Relaxed point defects in Mg2GeSe4 (I-4)

Each is one defect in a periodic cell, named by the atoms that it adds and removes. Nearby atoms may have rearranged, and its site needn't be the most stable one. Unless it was free, the lattice is the bulk crystal's, which may come from another functional.

One Se vacancy (Ge8Mg16Se31, charge +2), relaxed in r2SCAN+rVV10:
55
Lattice="-11.2943 0 0 0 -11.2943 0 -5.6471 -5.6471 11.3164" pbc="T T T"
Ge -8.467 -8.49 0.007
Ge -2.844 -8.505 0.023
Ge -8.435 -2.81 -0.001
Ge -2.842 -2.824 0.027
Mg -11.219 -5.627 0.106
Mg -5.656 -5.638 0.081
Se -9.647 -9.97 1.436
Se -1.614 -1.371 1.442
Se -3.988 -9.982 1.474
Se -7.285 -7.077 1.513
Se -1.664 -7.04 1.47
Se -9.549 -4.26 1.525
Se -3.989 -4.269 1.514
Se -7.264 -1.364 1.465
Mg -11.261 -8.487 2.711
Mg -11.324 -2.891 2.731
Mg -5.605 -8.531 2.788
Mg -5.646 -2.815 2.82
Se -9.939 -12.404 4.122
Se -12.86 -9.964 4.143
Se -9.968 -6.76 4.087
Se -4.23 -12.459 4.205
Se -7.139 -10.094 4.188
Se -4.257 -6.83 4.22
Se -7.065 -4.453 4.22
Se -12.785 -4.421 4.194
Mg -8.043 -7.939 5.215
Ge -11.747 -11.589 5.277
Mg -8.559 -2.853 5.622
Ge -5.672 -11.267 5.661
Ge -11.359 -5.638 5.651
Ge -5.603 -5.569 5.725
Mg -2.897 -2.844 5.67
Mg -2.938 -8.398 5.772
Se -6.893 -12.766 7.034
Se -12.402 -7.178 7.127
Se -10.156 -4.212 7.107
Se -12.458 -12.698 7.152
Se -4.527 -9.859 7.176
Se -6.796 -7.026 7.184
Se -4.394 -4.201 7.221
Mg -14.178 -11.263 8.546
Mg -14.01 -5.688 8.503
Mg -8.522 -5.636 8.498
Mg -8.089 -11.585 8.894
Se -12.648 -15.266 9.837
Se -7.067 -15.284 9.827
Se -15.503 -7.296 9.818
Se -9.911 -7.339 9.818
Se -15.572 -12.921 9.889
Se -9.947 -12.925 9.886
Se -12.655 -9.696 9.862
Se -6.956 -9.618 9.914
Mg -5.64 -5.66 11.243
Mg -11.278 -5.671 11.281

One Ge vacancy (Ge7Mg16Se32, charge -4), relaxed in r2SCAN+rVV10:
55
Lattice="-11.2943 0 0 0 -11.2943 0 -5.6471 -5.6471 11.3164" pbc="T T T"
Mg -5.647 -11.287 0.012
Ge -8.491 -8.468 0.031
Ge -2.821 -2.823 0.017
Mg -11.298 -11.296 0.228
Se -4.033 -9.883 1.432
Se -7.174 -7.011 1.393
Se -1.623 -7.016 1.428
Se -9.663 -4.3 1.43
Se -4.114 -4.295 1.389
Se -7.243 -1.425 1.419
Se -9.626 -9.856 1.585
Se -1.662 -1.463 1.571
Mg -5.685 -2.856 2.849
Mg -5.596 -8.447 2.854
Mg -11.168 -2.815 2.941
Mg -11.421 -8.503 2.951
Se -9.837 -12.465 4.081
Se -12.749 -10.124 4.125
Se -4.244 -12.515 4.182
Se -7.064 -10.059 4.181
Se -9.877 -6.83 4.189
Se -12.734 -4.458 4.184
Se -7.115 -4.423 4.241
Se -4.175 -6.88 4.259
Mg -8.601 -13.952 5.554
Ge -5.656 -11.29 5.648
Mg -13.985 -8.639 5.588
Mg -13.989 -14.017 5.74
Mg -8.606 -8.57 5.741
Ge -11.304 -5.641 5.663
Ge -5.649 -5.649 5.651
Se -6.861 -12.713 7.116
Se -4.45 -9.881 7.124
Se -12.516 -7.057 7.137
Se -6.844 -7.114 7.081
Se -10.069 -4.226 7.118
Se -4.454 -4.181 7.076
Se -12.493 -12.819 7.214
Se -10.108 -9.762 7.21
Mg -14.093 -11.448 8.363
Mg -8.512 -11.142 8.353
Mg -8.448 -5.686 8.446
Mg -14.147 -5.601 8.453
Se -9.843 -12.947 9.73
Se -12.763 -9.638 9.738
Se -7.013 -15.411 9.92
Se -12.715 -15.346 9.9
Se -15.589 -12.925 9.888
Se -7.02 -9.664 9.884
Se -15.584 -7.173 9.921
Se -9.891 -7.229 9.889
Mg -11.298 -11.295 11.092
Ge -8.467 -14.1 11.285
Mg -5.654 -11.293 11.314
Ge -14.134 -8.487 11.29

One Ge vacancy (Ge7Mg16Se32, charge -3, atomic moments summing to 0.6 μB), relaxed in r2SCAN+rVV10:
55
Lattice="-11.2943 0 0 0 -11.2943 0 -5.6471 -5.6471 11.3164" pbc="T T T"
Mg -5.646 -11.291 0.03
Ge -8.486 -8.462 0.015
Ge -2.824 -2.824 0.002
Mg -11.291 -11.298 0.181
Se -7.202 -7.016 1.408
Se -1.627 -6.997 1.416
Se -9.669 -4.314 1.412
Se -4.087 -4.285 1.401
Se -4.011 -9.896 1.469
Se -1.636 -1.471 1.54
Se -7.269 -1.409 1.453
Se -9.644 -9.846 1.554
Mg -5.656 -2.838 2.846
Mg -11.413 -8.471 2.91
Mg -5.629 -8.463 2.852
Mg -11.173 -2.842 2.91
Se -9.955 -12.475 4.185
Se -4.219 -12.491 4.194
Se -12.622 -10.109 4.232
Se -7.086 -10.088 4.192
Se -4.197 -6.87 4.228
Se -9.874 -6.826 4.19
Se -12.732 -4.464 4.187
Se -7.096 -4.428 4.213
Mg -8.592 -13.995 5.554
Mg -13.996 -8.587 5.587
Ge -5.655 -5.652 5.646
Mg -13.963 -14.012 5.719
Ge -5.655 -11.291 5.661
Mg -8.641 -8.582 5.716
Ge -11.3 -5.641 5.669
Se -6.872 -12.72 7.112
Se -4.434 -9.874 7.118
Se -6.855 -7.126 7.071
Se -12.52 -7.047 7.142
Se -10.06 -4.235 7.123
Se -4.451 -4.18 7.066
Se -12.419 -12.832 7.24
Se -10.199 -9.772 7.216
Mg -8.564 -11.199 8.346
Mg -14.05 -11.4 8.362
Mg -8.429 -5.674 8.455
Mg -14.157 -5.606 8.462
Se -9.87 -12.963 9.766
Se -15.552 -12.915 9.848
Se -7.063 -9.671 9.834
Se -12.736 -9.627 9.768
Se -7.01 -15.382 9.913
Se -12.706 -15.343 9.89
Se -15.581 -7.202 9.907
Se -9.89 -7.222 9.877
Mg -11.298 -11.295 11.147
Ge -8.467 -14.106 11.301
Mg -5.66 -11.29 11.262
Ge -14.131 -8.484 11.302

One interstitial Se atom (Ge8Mg16Se33, charge -2), loosely relaxed in r2SCAN+rVV10:
57
Lattice="-11.2943 0 0 0 -11.2943 0 -5.6471 -5.6471 11.3164" pbc="T T T"
Mg -5.58 -11.286 0.083
Ge -8.473 -8.455 0.101
Se -7.177 -6.972 1.397
Se -1.617 -6.978 1.417
Se -9.661 -4.248 1.411
Se -9.726 -9.928 1.468
Se -3.95 -9.844 1.507
Se -7.264 -1.435 1.456
Se -2.882 -2.988 1.629
Se -1.272 -0.962 1.61
Se -4.6 -4.98 1.958
Mg -11.242 -2.71 2.747
Mg -11.354 -8.483 2.815
Mg -5.538 -8.313 2.832
Mg -5.731 -2.972 2.843
Se -4.278 -12.514 4.115
Se -12.62 -4.448 4.122
Se -7.013 -9.996 4.188
Se -9.838 -6.908 4.191
Se -9.772 -12.48 4.274
Se -12.737 -10.037 4.329
Se -7.154 -4.488 4.39
Se -4.138 -6.974 4.503
Mg -2.802 -2.839 5.522
Ge -5.62 -11.285 5.635
Ge -11.244 -5.642 5.645
Ge -11.256 -11.301 5.68
Mg -8.427 -8.456 5.719
Mg -8.476 -14.099 5.782
Ge -5.618 -5.647 5.777
Mg -14.029 -8.524 5.938
Se -12.494 -12.78 7.081
Se -6.747 -12.766 7.11
Se -10.125 -4.192 7.148
Se -4.34 -4.177 7.146
Se -10.034 -9.908 7.162
Se -4.435 -9.938 7.194
Se -12.356 -7.055 7.18
Se -6.809 -7.081 7.239
Mg -14.114 -11.397 8.494
Mg -8.322 -11.328 8.471
Mg -13.971 -5.594 8.492
Mg -8.45 -5.583 8.506
Se -9.835 -12.992 9.731
Se -12.723 -9.653 9.739
Se -6.955 -9.594 9.671
Se -15.466 -7.26 9.731
Se -6.977 -15.225 9.776
Se -9.94 -7.056 9.796
Se -15.54 -12.925 9.91
Se -12.659 -15.292 9.964
Ge -9.206 -9.243 10.67
Mg -11.214 -11.26 11.095
Mg -5.564 -5.622 11.136
Mg -5.696 -11.192 11.223
Ge -8.431 -14.103 11.286
Ge -14.106 -8.469 11.262

One interstitial Se atom (Ge8Mg16Se33, charge -1, atomic moments summing to 0.6 μB), relaxed in r2SCAN+rVV10:
57
Lattice="-11.2943 0 0 0 -11.2943 0 -5.6471 -5.6471 11.3164" pbc="T T T"
Mg -5.634 -11.285 0.064
Ge -8.513 -8.489 0.065
Se -9.724 -9.962 1.449
Se -9.645 -4.261 1.419
Se -3.954 -9.918 1.491
Se -7.28 -7.072 1.478
Se -1.626 -7.039 1.456
Se -7.282 -1.436 1.46
Se -4.483 -4.812 1.641
Se -1.037 -12.099 1.674
Se -2.615 -2.618 1.695
Mg -11.332 -8.521 2.842
Mg -5.565 -8.427 2.835
Mg -5.659 -2.919 2.809
Mg -11.118 -2.691 2.817
Se -12.586 -4.409 4.128
Se -4.253 -12.492 4.158
Se -7.041 -10.044 4.199
Se -9.831 -6.904 4.184
Se -4.18 -6.867 4.329
Se -7.116 -4.454 4.298
Se -9.746 -12.447 4.365
Se -12.731 -10.038 4.372
Ge -11.242 -5.653 5.638
Mg -2.775 -2.83 5.563
Ge -5.639 -11.296 5.661
Mg -8.444 -8.476 5.709
Ge -5.644 -5.635 5.723
Mg -8.435 -14.128 5.794
Ge -11.264 -11.282 5.755
Mg -14.109 -8.45 5.829
Se -12.499 -12.768 7.145
Se -12.4 -7.069 7.133
Se -10.109 -4.223 7.148
Se -4.362 -4.198 7.12
Se -6.733 -12.782 7.156
Se -10.041 -9.872 7.215
Se -4.479 -9.871 7.167
Se -6.819 -7.079 7.195
Mg -14.177 -11.359 8.466
Mg -8.355 -11.348 8.464
Mg -8.497 -5.663 8.522
Mg -13.996 -5.619 8.458
Se -7.033 -15.257 9.745
Se -6.997 -9.65 9.747
Se -15.452 -7.329 9.698
Se -9.849 -12.993 9.762
Se -12.703 -9.712 9.752
Se -10.062 -7.149 9.773
Se -12.689 -15.293 9.927
Se -15.575 -12.928 9.906
Ge -9.096 -9.108 10.918
Mg -5.496 -5.589 11.005
Mg -11.45 -11.487 11.115
Ge -8.442 -14.135 11.3
Mg -5.701 -11.238 11.295
Ge -14.083 -8.501 11.262

One interstitial Mg atom (Ge8Mg17Se32, charge +2), relaxed in r2SCAN+rVV10:
57
Lattice="-11.2943 0 0 0 -11.2943 0 -5.6471 -5.6471 11.3164" pbc="T T T"
Mg -0.015 -11.29 -0.001
Se -1.431 -7.135 1.337
Se -4.22 -4.162 1.332
Se -7.298 -1.342 1.443
Se -9.637 -9.957 1.458
Se -3.98 -9.913 1.485
Se -7.321 -7.038 1.458
Se -9.614 -4.262 1.465
Se -1.666 -1.396 1.48
Mg -5.738 -8.554 2.756
Mg -2.825 -5.647 2.825
Mg -11.202 -2.749 2.759
Mg -11.208 -8.57 2.901
Mg -5.729 -2.72 2.895
Se -9.828 -12.465 4.205
Se -4.22 -12.437 4.203
Se -12.726 -10.138 4.203
Se -7.125 -10.117 4.201
Se -9.869 -6.802 4.177
Se -7.073 -4.484 4.17
Se -4.305 -7.04 4.325
Se -12.641 -4.253 4.326
Ge -11.268 -11.299 5.683
Ge -5.684 -11.284 5.68
Mg -8.465 -8.456 5.662
Ge -11.255 -5.699 5.73
Ge -5.692 -5.594 5.726
Mg -8.472 -2.836 5.658
Mg -2.882 -13.977 5.773
Mg -14.06 -8.606 5.776
Se -6.833 -12.764 7.132
Se -10.099 -9.833 7.128
Se -6.824 -7.088 7.148
Se -10.11 -4.207 7.141
Se -4.449 -4.202 7.148
Se -12.437 -12.72 7.185
Se -4.502 -9.874 7.179
Se -12.483 -7.101 7.16
Mg -8.467 -11.297 8.447
Mg -14.12 -11.298 8.489
Mg -14.116 -5.649 8.52
Mg -8.467 -5.645 8.481
Se -12.665 -15.304 9.842
Se -7.039 -15.299 9.829
Se -15.544 -12.971 9.797
Se -9.913 -12.912 9.827
Se -7.033 -9.669 9.83
Se -12.706 -9.613 9.796
Se -15.581 -7.273 9.843
Se -9.91 -7.282 9.817
Mg -11.435 -11.348 11.204
Mg -16.805 -11.238 11.211
Ge -8.427 -8.421 11.244
Ge -8.528 -14.165 11.251
Ge -14.129 -14.147 11.3
Ge -14.117 -8.439 11.298
Mg -11.28 -5.648 11.305

One interstitial Mg atom (Ge8Mg17Se32, charge +1, atomic moments summing to 0.6 μB), loosely relaxed in r2SCAN+rVV10:
57
Lattice="-11.2943 0 0 0 -11.2943 0 -5.6471 -5.6471 11.3164" pbc="T T T"
Ge -8.48 -8.511 0.001
Se -1.442 -7.112 1.326
Se -4.362 -4.253 1.42
Se -9.632 -4.247 1.442
Se -7.305 -1.338 1.437
Se -9.66 -9.963 1.457
Se -3.98 -9.897 1.485
Se -7.317 -7.039 1.462
Se -1.561 -1.257 1.507
Mg -11.183 -2.676 2.728
Mg -5.73 -8.537 2.759
Mg -2.882 -5.655 2.826
Mg -11.231 -8.573 2.877
Mg -5.792 -2.774 2.904
Se -9.795 -12.473 4.249
Se -4.251 -12.459 4.165
Se -12.725 -10.136 4.216
Se -7.123 -10.098 4.213
Se -9.872 -6.831 4.177
Se -7.134 -4.498 4.227
Se -12.626 -4.252 4.274
Se -4.308 -7.058 4.365
Mg -8.482 -14.137 5.713
Mg -2.871 -13.98 5.718
Ge -11.261 -11.299 5.689
Ge -5.68 -11.296 5.669
Mg -8.468 -8.456 5.697
Ge -11.26 -5.693 5.707
Ge -5.706 -5.597 5.744
Mg -14.045 -8.612 5.787
Se -6.818 -12.772 7.133
Se -12.483 -7.089 7.144
Se -10.132 -4.216 7.147
Se -4.418 -4.198 7.127
Se -12.449 -12.731 7.168
Se -4.478 -9.895 7.158
Se -10.098 -9.848 7.151
Se -6.826 -7.084 7.181
Mg -14.121 -11.316 8.491
Mg -8.428 -11.291 8.467
Mg -8.497 -5.653 8.51
Mg -14.09 -5.635 8.52
Se -6.946 -9.673 9.707
Se -7.049 -15.275 9.809
Se -15.535 -12.977 9.807
Se -9.92 -12.9 9.816
Se -12.711 -9.623 9.788
Se -15.563 -7.259 9.816
Se -9.9 -7.272 9.823
Se -12.648 -15.309 9.861
Ge -8.534 -14.149 11.244
Mg -11.445 -11.352 11.225
Mg -16.826 -11.21 11.154
Mg -5.649 -16.918 11.286
Ge -8.372 -8.46 11.299
Ge -14.117 -8.432 11.284
Mg -11.25 -5.677 11.291

One interstitial Ge atom (Ge9Mg16Se32, charge +4), loosely relaxed in r2SCAN+rVV10:
57
Lattice="-11.2943 0 0 0 -11.2943 0 -5.6471 -5.6471 11.3164" pbc="T T T"
Se -9.67 -9.959 1.45
Se -1.49 -7.067 1.424
Se -4.16 -4.221 1.41
Se -7.27 -1.336 1.432
Se -3.972 -9.941 1.491
Se -7.366 -7.047 1.497
Se -9.573 -4.253 1.502
Se -1.672 -1.367 1.486
Mg -5.757 -8.583 2.696
Mg -11.187 -2.724 2.704
Ge -2.825 -5.643 2.818
Mg -11.174 -8.596 2.97
Mg -5.761 -2.688 2.958
Se -9.836 -12.5 4.208
Se -4.219 -12.391 4.167
Se -12.722 -10.184 4.169
Se -7.117 -10.085 4.207
Se -4.228 -6.97 4.246
Se -9.837 -6.797 4.177
Se -7.101 -4.49 4.155
Se -12.714 -4.334 4.258
Ge -11.264 -11.317 5.676
Ge -5.687 -11.271 5.672
Mg -8.445 -8.46 5.685
Mg -8.487 -2.837 5.674
Mg -2.939 -13.912 5.76
Mg -13.997 -8.672 5.764
Ge -11.23 -5.819 5.775
Ge -5.714 -5.484 5.753
Se -6.819 -12.766 7.124
Se -10.113 -9.836 7.122
Se -6.758 -7.069 7.13
Se -10.172 -4.225 7.127
Se -12.441 -12.747 7.166
Se -4.497 -9.846 7.151
Se -12.501 -7.154 7.196
Se -4.431 -4.158 7.166
Mg -8.465 -11.298 8.417
Mg -14.122 -11.298 8.49
Mg -14.118 -5.648 8.545
Mg -8.46 -5.643 8.472
Se -12.665 -15.288 9.845
Se -7.063 -15.232 9.841
Se -15.57 -12.966 9.825
Se -9.962 -12.883 9.808
Se -6.987 -9.694 9.81
Se -12.685 -9.616 9.821
Se -15.586 -7.286 9.845
Se -9.885 -7.342 9.822
Ge -8.646 -14.187 11.212
Mg -11.505 -11.399 11.228
Mg -16.74 -11.183 11.233
Ge -8.314 -8.395 11.205
Mg -5.668 -16.921 11.29
Ge -14.141 -14.153 11.307
Ge -14.111 -8.431 11.303
Mg -11.276 -5.662 11.276

One interstitial Ge atom (Ge9Mg16Se32, charge +2), relaxed in r2SCAN+rVV10:
57
Lattice="-11.2943 0 0 0 -11.2943 0 -5.6471 -5.6471 11.3164" pbc="T T T"
Mg -5.666 -11.289 0.004
Ge -8.446 -2.803 0.016
Se -1.467 -7.208 1.338
Se -4.175 -4.177 1.337
Se -9.654 -9.961 1.437
Se -4.016 -9.926 1.486
Se -7.33 -7.069 1.467
Se -9.621 -4.255 1.491
Se -7.254 -1.379 1.485
Se -1.697 -1.382 1.473
Ge -1.797 -4.767 1.886
Mg -5.639 -8.44 2.836
Mg -11.169 -2.682 2.823
Mg -11.197 -8.587 2.929
Mg -5.696 -2.756 2.973
Se -9.786 -12.409 4.229
Se -4.201 -12.43 4.223
Se -12.738 -10.139 4.201
Se -7.078 -10.07 4.177
Se -9.873 -6.792 4.159
Se -4.162 -6.804 4.166
Se -7.088 -4.483 4.195
Se -12.689 -4.239 4.378
Mg -8.46 -8.454 5.645
Mg -2.85 -8.497 5.644
Mg -8.455 -14.123 5.672
Ge -11.277 -11.276 5.69
Ge -5.672 -11.247 5.677
Ge -11.272 -5.723 5.722
Ge -5.629 -5.657 5.655
Mg -2.953 -13.98 5.845
Se -6.816 -12.729 7.136
Se -10.103 -9.809 7.13
Se -12.505 -7.13 7.134
Se -6.811 -7.112 7.109
Se -10.136 -4.205 7.118
Se -12.434 -12.715 7.182
Se -4.477 -9.828 7.151
Se -4.502 -4.239 7.176
Mg -8.483 -11.294 8.433
Mg -8.433 -5.627 8.402
Mg -14.092 -11.248 8.461
Mg -14.133 -5.675 8.502
Se -9.948 -7.214 9.746
Se -12.67 -15.336 9.825
Se -7.037 -15.296 9.815
Se -15.5 -12.975 9.755
Se -9.936 -12.935 9.792
Se -12.669 -9.632 9.848
Se -7.065 -9.696 9.87
Se -15.564 -7.308 9.865
Ge -8.583 -14.213 11.221
Mg -11.431 -11.415 11.225
Mg -16.741 -11.291 11.188
Ge -8.493 -8.339 11.175
Ge -14.116 -14.168 11.286
Mg -5.664 -5.656 11.294

One interstitial Ge atom (Ge9Mg16Se32, charge +3, atomic moments summing to 0.7 μB), relaxed in r2SCAN+rVV10:
57
Lattice="-11.2943 0 0 0 -11.2943 0 -5.6471 -5.6471 11.3164" pbc="T T T"
Se -1.406 -7.155 1.317
Se -4.232 -4.157 1.336
Se -9.65 -9.967 1.448
Se -7.284 -1.338 1.437
Se -3.969 -9.925 1.48
Se -7.348 -7.045 1.474
Se -9.595 -4.257 1.483
Se -1.677 -1.382 1.483
Mg -5.751 -8.576 2.716
Mg -11.189 -2.725 2.727
Ge -2.806 -5.652 2.815
Mg -11.174 -8.59 2.942
Mg -5.754 -2.698 2.94
Se -9.825 -12.48 4.211
Se -4.222 -12.406 4.186
Se -12.722 -10.161 4.185
Se -7.126 -10.097 4.208
Se -9.859 -6.787 4.183
Se -7.092 -4.491 4.168
Se -4.306 -7.037 4.326
Se -12.643 -4.241 4.345
Ge -11.263 -11.306 5.68
Ge -5.688 -11.272 5.679
Mg -8.46 -8.451 5.677
Ge -5.712 -5.546 5.749
Mg -8.477 -2.837 5.673
Mg -2.927 -13.929 5.783
Mg -14.022 -8.645 5.778
Ge -11.24 -5.742 5.766
Se -6.825 -12.76 7.13
Se -10.108 -9.832 7.127
Se -12.436 -12.73 7.177
Se -4.501 -9.858 7.171
Se -12.491 -7.12 7.179
Se -6.797 -7.086 7.15
Se -10.129 -4.209 7.153
Se -4.444 -4.186 7.161
Mg -8.467 -11.295 8.432
Mg -14.12 -11.297 8.485
Mg -8.47 -5.656 8.477
Mg -14.118 -5.649 8.534
Se -12.664 -15.296 9.839
Se -7.047 -15.289 9.818
Se -15.552 -12.973 9.8
Se -9.93 -12.902 9.812
Se -7.019 -9.675 9.819
Se -12.699 -9.62 9.808
Se -15.581 -7.283 9.843
Se -9.91 -7.311 9.815
Ge -8.571 -14.184 11.215
Mg -11.475 -11.387 11.205
Mg -16.759 -11.2 11.2
Ge -8.384 -8.406 11.225
Ge -14.135 -14.154 11.299
Ge -14.113 -8.436 11.3
Mg -11.278 -5.653 11.289
Mg -5.668 -5.643 11.301

One interstitial Ge atom (Ge9Mg16Se32, charge +1, atomic moments summing to 0.6 μB), relaxed in r2SCAN+rVV10:
57
Lattice="-11.2943 0 0 0 -11.2943 0 -5.6471 -5.6471 11.3164" pbc="T T T"
Ge -8.441 -2.813 0.027
Se -9.681 -9.936 1.423
Se -1.487 -7.096 1.387
Se -4.142 -4.203 1.367
Se -1.689 -1.295 1.432
Se -4.127 -9.995 1.479
Se -7.335 -7.046 1.453
Se -9.652 -4.238 1.501
Se -7.252 -1.363 1.475
Ge -1.662 -4.698 1.974
Mg -5.662 -8.463 2.809
Mg -11.191 -2.603 2.78
Mg -11.204 -8.496 2.892
Mg -5.678 -2.758 2.924
Se -9.781 -12.412 4.246
Se -4.21 -12.442 4.23
Se -12.708 -10.105 4.18
Se -7.088 -10.075 4.191
Se -9.825 -6.813 4.211
Se -4.178 -6.822 4.152
Se -7.079 -4.461 4.195
Se -12.645 -4.212 4.391
Mg -2.846 -8.499 5.632
Ge -5.639 -5.674 5.644
Mg -8.461 -14.134 5.695
Ge -11.281 -11.269 5.686
Ge -5.675 -11.253 5.681
Mg -8.465 -8.49 5.682
Ge -11.249 -5.733 5.744
Mg -2.961 -13.993 5.825
Se -6.819 -12.729 7.144
Se -4.461 -9.835 7.142
Se -12.506 -7.146 7.142
Se -6.797 -7.138 7.106
Se -12.458 -12.717 7.153
Se -10.108 -9.833 7.157
Se -4.488 -4.259 7.154
Se -10.121 -4.222 7.153
Mg -8.434 -5.679 8.415
Mg -14.097 -11.264 8.471
Mg -8.49 -11.316 8.485
Mg -14.133 -5.686 8.495
Se -7.035 -15.338 9.73
Se -12.697 -15.321 9.804
Se -15.526 -12.959 9.766
Se -9.951 -12.959 9.774
Se -9.956 -7.253 9.752
Se -12.677 -9.662 9.856
Se -7.058 -9.677 9.865
Se -15.548 -7.314 9.859
Ge -8.564 -14.255 11.245
Mg -11.377 -11.418 11.22
Mg -16.778 -11.289 11.223
Ge -8.493 -8.354 11.213
Mg -5.665 -5.625 11.225
Ge -14.126 -14.15 11.283
Mg -11.338 -5.652 11.277

Se in place of one Mg atom (Ge8Mg15Se33, charge +2), relaxed in r2SCAN+rVV10:
56
Lattice="-11.2943 0 0 0 -11.2943 0 -5.6471 -5.6471 11.3164" pbc="T T T"
Mg -5.674 -5.617 0.021
Mg -5.622 -0.03 0.001
Se -9.613 -9.968 1.466
Se -4.005 -9.928 1.499
Se -7.293 -7.031 1.487
Se -1.644 -7.026 1.532
Se -3.981 -4.306 1.485
Se -9.624 -4.248 1.486
Se -7.291 -1.353 1.474
Se -1.654 -1.406 1.467
Se -11.288 -8.502 2.813
Mg -5.651 -8.473 2.842
Mg -11.296 -2.829 2.811
Mg -5.636 -2.823 2.836
Se -12.849 -10.183 4.122
Se -9.87 -12.468 4.159
Se -4.179 -12.46 4.201
Se -7.072 -10.12 4.182
Se -4.244 -6.803 4.176
Se -9.773 -6.712 4.162
Se -12.741 -4.457 4.167
Se -7.119 -4.451 4.201
Mg -8.467 -14.077 5.664
Ge -11.287 -11.336 5.658
Ge -5.635 -11.281 5.674
Mg -8.432 -8.501 5.658
Mg -2.873 -8.405 5.656
Ge -11.323 -5.589 5.673
Ge -5.676 -5.644 5.674
Mg -2.846 -2.853 5.66
Se -12.5 -12.743 7.117
Se -6.814 -12.73 7.136
Se -10.145 -9.838 7.08
Se -4.439 -9.839 7.124
Se -12.446 -7.107 7.095
Se -6.848 -7.094 7.138
Se -10.106 -4.188 7.134
Se -4.476 -4.215 7.135
Mg -8.472 -11.279 8.448
Mg -14.118 -11.282 8.497
Mg -14.104 -5.656 8.456
Mg -8.475 -5.652 8.497
Se -12.683 -9.64 9.848
Se -15.545 -7.264 9.841
Se -9.905 -7.305 9.838
Se -12.662 -15.316 9.851
Se -7.024 -15.279 9.86
Se -15.57 -12.948 9.851
Se -9.896 -12.889 9.884
Se -7.035 -9.689 9.859
Ge -8.523 -14.178 11.3
Ge -14.066 -14.07 11.279
Mg -16.864 -11.245 11.31
Ge -14.116 -8.451 11.314
Ge -8.474 -8.493 11.311
Mg -5.711 -5.71 11.282

Se in place of one Mg atom (Ge8Mg15Se33, charge -2), relaxed in r2SCAN+rVV10:
56
Lattice="-11.2943 0 0 0 -11.2943 0 -5.6471 -5.6471 11.3164" pbc="T T T"
Ge -8.368 -8.39 0.026
Mg -11.306 -5.64 0.102
Se -11.294 -11.312 1.206
Se -4.015 -9.911 1.34
Se -7.284 -1.408 1.34
Se -1.646 -7.16 1.4
Se -9.651 -4.157 1.414
Se -7.134 -6.942 1.457
Se -4.135 -4.347 1.45
Se -9.228 -9.779 1.694
Se -2.032 -1.525 1.668
Mg -11.489 -8.934 2.583
Mg -11.088 -2.38 2.604
Mg -5.548 -8.461 2.781
Mg -5.727 -2.839 2.779
Se -10.079 -7.047 4.028
Se -12.522 -4.255 4.025
Se -4.279 -12.522 4.175
Se -6.999 -10.066 4.175
Se -4.152 -6.831 4.207
Se -7.139 -4.454 4.196
Se -9.744 -12.431 4.411
Se -12.844 -10.142 4.404
Mg -8.533 -8.461 5.525
Ge -11.296 -5.647 5.51
Mg -14.053 -2.843 5.532
Ge -5.654 -5.649 5.619
Ge -5.636 -11.29 5.691
Mg -8.418 -14.149 5.807
Ge -11.299 -11.294 5.773
Mg -14.152 -8.427 5.82
Se -6.869 -7.115 7.034
Se -4.429 -4.19 7.029
Se -12.505 -6.956 7.096
Se -10.06 -4.332 7.068
Se -12.512 -12.795 7.162
Se -6.772 -12.736 7.2
Se -4.501 -9.857 7.208
Se -10.077 -9.799 7.154
Mg -14.138 -11.324 8.487
Mg -8.445 -11.281 8.465
Mg -8.414 -5.68 8.507
Mg -14.183 -5.617 8.514
Se -7.057 -15.198 9.638
Se -15.544 -7.384 9.65
Se -9.953 -12.88 9.743
Se -12.646 -9.7 9.749
Se -12.688 -15.276 9.801
Se -9.936 -7.302 9.785
Se -15.541 -12.897 9.93
Se -7.062 -9.68 9.906
Ge -8.473 -14.142 11.125
Ge -14.134 -8.46 11.134
Mg -11.291 -11.287 11.199
Mg -11.306 -5.646 11.237
Ge -8.587 -8.534 11.312

Se in place of one Mg atom (Ge8Mg15Se33, charge -4), loosely relaxed in r2SCAN+rVV10:
56
Lattice="-11.2943 0 0 0 -11.2943 0 -5.6471 -5.6471 11.3164" pbc="T T T"
Ge -2.727 -2.796 0.012
Mg -11.296 -11.004 0.267
Mg -11.317 -5.752 0.251
Se -7.154 -6.908 1.243
Se -4.082 -9.84 1.331
Se -4.065 -4.262 1.333
Se -7.263 -1.407 1.372
Se -1.691 -7.129 1.524
Se -9.663 -4.184 1.473
Se -1.633 -1.324 1.519
Se -9.668 -9.576 1.577
Mg -5.606 -8.335 2.694
Mg -5.719 -2.896 2.741
Mg -11.204 -2.677 2.923
Se -12.385 -9.712 3.532
Se -9.536 -12.516 4.041
Se -4.378 -12.445 4.032
Se -7.119 -9.945 3.997
Se -10.061 -6.72 3.967
Se -4.126 -6.849 4.137
Se -7.046 -4.528 4.155
Se -12.75 -4.254 4.203
Se -12.705 -11.275 5.326
Mg -13.819 -8.65 5.329
Mg -8.653 -8.332 5.376
Ge -5.729 -11.152 5.501
Mg -14.093 -13.83 5.617
Ge -5.581 -5.7 5.617
Ge -11.278 -5.583 5.551
Mg -8.42 -2.85 5.583
Ge -10.597 -11.982 6.354
Se -4.457 -9.733 6.902
Se -6.779 -12.644 7.017
Se -6.934 -7.115 6.962
Se -12.523 -7.045 6.993
Se -4.432 -4.167 6.993
Se -9.854 -9.635 7.13
Se -10.071 -4.194 7.094
Se -12.889 -13.147 7.664
Mg -14.331 -11.293 8.387
Mg -8.316 -11.116 8.411
Mg -8.444 -5.66 8.415
Mg -14.142 -5.61 8.387
Se -9.818 -12.828 9.659
Se -12.865 -9.555 9.675
Se -7.067 -15.315 9.839
Se -9.83 -7.278 9.846
Se -12.686 -15.454 9.887
Se -15.65 -12.851 9.939
Se -15.669 -7.039 9.924
Se -6.871 -9.688 9.98
Mg -11.293 -11.186 10.998
Ge -14.229 -8.393 11.244
Ge -14.108 -14.112 11.282
Ge -8.485 -13.997 11.265
Mg -11.267 -5.697 11.296
